Relaxed structures from a DFT study of gaseous Cu(NH2)(acac); name: (acetylacetonato)(amido)copper

They can include metastable forms and fragments. An ion may have rearranged or come apart. Learned potentials proposed many of the starting structures.

The neutral form of Cu(NH2)(acac) (5 C, 1 Cu, 9 H, 1 N and 2 O atoms, doublet), relaxed in ωB97X-D3(BJ):
18
pbc="F F F"
Cu -1.285 1.279 -0.935
N -2.42 2.408 -1.744
H -2.597 2.459 -2.74
H -2.996 3.101 -1.283
C -1.012 -2.52 0.853
C -0.591 -1.157 0.354
O -1.51 -0.483 -0.21
C 0.738 -0.734 0.536
C 1.243 0.509 0.112
C 2.694 0.846 0.361
O 0.575 1.414 -0.483
H -0.189 -3.067 1.332
H -1.839 -2.398 1.569
H -1.399 -3.106 0.005
H 1.425 -1.416 1.038
H 3.182 1.056 -0.604
H 2.749 1.768 0.96
H 3.233 0.04 0.877

The cation of Cu(NH2)(acac) (5 C, 1 Cu, 9 H, 1 N and 2 O atoms, charge +1, singlet), relaxed in ωB97X-D3(BJ):
18
pbc="F F F"
Cu -1.286 1.364 -0.604
N -2.358 2.194 -1.955
H -3.285 1.873 -2.248
H -2.02 2.882 -2.633
C 0.561 0.322 2.898
C 0.19 0.272 1.447
O -0.654 1.173 1.073
C 0.735 -0.691 0.589
C 0.434 -0.795 -0.776
C 1.066 -1.863 -1.622
O -0.376 -0.024 -1.418
H 1.28 -0.461 3.165
H 0.989 1.312 3.125
H -0.351 0.213 3.505
H 1.44 -1.407 1.01
H 0.273 -2.483 -2.067
H 1.614 -1.386 -2.449
H 1.748 -2.495 -1.042

The anion of Cu(NH2)(acac) (5 C, 1 Cu, 9 H, 1 N and 2 O atoms, charge -1, singlet), relaxed in ωB97X-D3(BJ):
18
pbc="F F F"
Cu -1.309 0.901 -1.751
N -2.585 2.15 -2.319
H -3.232 2.383 -1.569
H -3.168 1.853 -3.097
C 0.048 0.635 2.765
C -0.096 0.417 1.255
O -0.953 1.096 0.67
C 0.774 -0.552 0.657
C 0.804 -0.896 -0.706
C 1.808 -1.957 -1.148
O 0.092 -0.432 -1.641
H 0.816 -0.003 3.228
H 0.298 1.693 2.947
H -0.924 0.44 3.246
H 1.476 -1.069 1.314
H 1.263 -2.788 -1.624
H 2.474 -1.523 -1.911
H 2.414 -2.348 -0.317
